Relaxed structures from a DFT study of a free-standing (101) film of 8 cation layers cut from polar orthorhombic (Pca21) HfO2; polar axis c, with 3 × (O replaced by NH) on each face per 36 Å² cell

They can include metastable forms, forms that only their symmetry keeps from distorting, and reference structures, such as a clean host or a free molecule. Many lattices were held, and may come from another functional. Learned potentials proposed many of the starting structures, and made any amorphous part.

A film (6 H, 16 Hf, 6 N and 26 O atoms), relaxed in r2SCAN+rVV10:
54
Lattice="5.0147 0 0 0 7.2581 0 0 0 30.8" pbc="T T F"
H 1.078 2.36 7.022
H 4.67 2.212 7.845
N 0.671 2.302 7.958
H 3.44 5.763 7.993
N 2.554 5.785 8.491
O 3.062 1.796 8.932
Hf 1.604 0.414 9.064
Hf 1.311 4.176 9.128
O 0.206 5.896 9.305
O 0.423 1.04 10.546
N 2.526 3.916 10.65
Hf 3.714 5.595 10.687
O 2.683 0.135 10.827
Hf 3.737 2.138 10.82
O 0.013 3.819 10.829
O 4.765 6.245 12.3
Hf 1.274 0.293 12.48
O 2.54 2.06 12.468
Hf 1.362 3.753 12.549
O 2.341 5.597 12.591
O 0.048 2.024 12.885
O 2.398 0.263 14.2
O 0.255 4.452 14.152
Hf 3.687 5.71 14.192
O 2.659 3.704 14.34
Hf 3.691 1.871 14.471
O 4.874 0.095 14.763
O 4.77 2.583 16.042
Hf 1.332 3.851 16.008
O 2.674 5.692 15.977
O 2.375 1.794 16.186
Hf 1.325 7.257 16.256
O 0.255 5.459 16.749
O 2.483 3.769 17.643
O 0.198 0.677 17.822
Hf 3.657 2.01 17.945
O 2.63 7.226 18.037
Hf 3.652 5.371 18.066
O 4.75 3.629 18.68
Hf 1.211 0.093 19.651
O 2.49 1.966 19.659
O 2.232 5.237 19.726
O 4.61 6.079 19.81
Hf 1.073 3.516 20.254
N 0.109 1.628 20.546
Hf 3.478 5.466 21.428
O 2.265 7.224 21.392
Hf 3.469 1.635 21.54
O 2.712 3.509 21.793
N 0.249 4.5 21.858
H 0.53 4.181 22.781
N 4.202 7.192 22.906
H 0.172 7.111 23.148
H 3.681 7.098 23.778

A film (6 H, 16 Hf, 6 N and 26 O atoms), relaxed in r2SCAN+rVV10:
54
Lattice="5.0147 0 0 0 7.2581 0 0 0 31.5" pbc="T T F"
H 1.645 5.677 7.007
H 3.003 5.508 7.888
H 2.656 2.316 7.953
N 1.995 5.648 7.965
N 1.981 2.104 8.687
O 4.399 2.997 8.717
Hf 1.24 0.235 9.21
Hf 0.916 4.049 9.212
O 4.854 5.878 9.34
Hf 3.501 2.219 10.388
N 2.578 0.102 10.638
O 2.436 4.128 10.587
O 0.147 1.062 10.671
Hf 3.739 5.688 11.057
O 4.958 3.858 11.155
O 2.656 2.21 12.311
Hf 1.404 0.421 12.481
O 4.853 6.366 12.562
O 2.428 5.554 12.732
Hf 1.344 3.755 12.753
O 0.309 1.999 13.285
O 2.488 0.324 14.191
O 0.262 4.462 14.351
Hf 3.706 5.754 14.421
O 2.668 3.664 14.513
Hf 3.77 1.889 14.626
O 4.809 0.084 15.155
O 2.613 5.703 16.123
Hf 1.355 3.842 16.196
O 2.391 1.746 16.336
O 4.789 2.562 16.262
Hf 1.289 7.257 16.535
O 0.259 5.42 16.999
O 2.517 3.737 17.825
Hf 3.663 1.956 18.071
O 0.309 0.699 18.168
O 2.734 7.214 18.239
Hf 3.7 5.329 18.364
O 4.772 3.521 18.879
Hf 1.411 0.028 19.943
O 2.608 1.943 19.898
N 2.215 5.241 19.97
O 4.701 6.071 20.093
Hf 1.168 3.436 20.359
O 0.263 1.478 20.837
Hf 3.412 5.33 21.544
O 4.828 3.845 21.787
N 2.602 0.013 21.948
Hf 3.699 1.991 21.959
O 2.394 3.58 22.081
H 1.928 0.15 22.711
N 4.336 1.603 23.869
H 4.945 2.236 24.375
H 4.055 0.86 24.493

A film (6 H, 16 Hf, 6 N and 26 O atoms), relaxed in r2SCAN+rVV10:
54
Lattice="5.0147 0 0 0 7.2581 0 0 0 31.8" pbc="T T F"
H 1.594 6.001 7.013
H 2.978 5.934 7.866
H 4.084 2.487 7.986
N 1.962 5.967 7.965
N 4.845 2.451 8.659
O 2.208 2.264 9.04
Hf 1.099 0.523 9.233
Hf 1.048 4.153 9.228
O 4.903 5.931 9.327
O 2.721 4.395 10.278
Hf 3.559 2.333 10.515
N 2.459 0.206 10.724
O 4.967 0.829 10.904
O 0.102 3.877 11.097
Hf 3.829 5.95 11.057
O 2.39 2.489 12.187
Hf 1.381 0.583 12.513
O 0.116 6.119 12.698
O 2.636 5.422 12.779
Hf 1.167 3.958 12.931
O 0.17 2.076 13.309
O 2.745 0.502 14.014
Hf 3.714 5.89 14.469
O 2.463 3.537 14.68
O 0.01 4.304 14.651
Hf 3.873 2.03 14.847
O 4.93 0.104 15.237
O 2.423 5.822 16.018
Hf 1.343 3.935 16.375
O 2.577 1.579 16.547
O 5.002 2.396 16.56
Hf 1.218 0.071 16.777
O 0.229 5.447 17.254
O 2.665 3.771 17.882
Hf 3.693 1.908 18.297
O 0.279 0.619 18.513
O 2.718 7.099 18.486
Hf 3.785 5.293 18.701
O 4.819 3.457 19.16
O 2.62 1.887 20.119
Hf 1.446 7.202 20.208
N 2.255 5.125 20.251
O 4.748 5.98 20.443
Hf 1.169 3.342 20.673
O 0.305 1.393 21.15
Hf 3.415 5.228 21.852
O 4.834 3.751 22.103
Hf 3.721 1.891 22.25
N 2.62 7.189 22.215
O 2.405 3.474 22.382
H 1.922 0.082 22.954
N 4.347 1.509 24.161
H 4.959 2.139 24.666
H 4.054 0.772 24.787
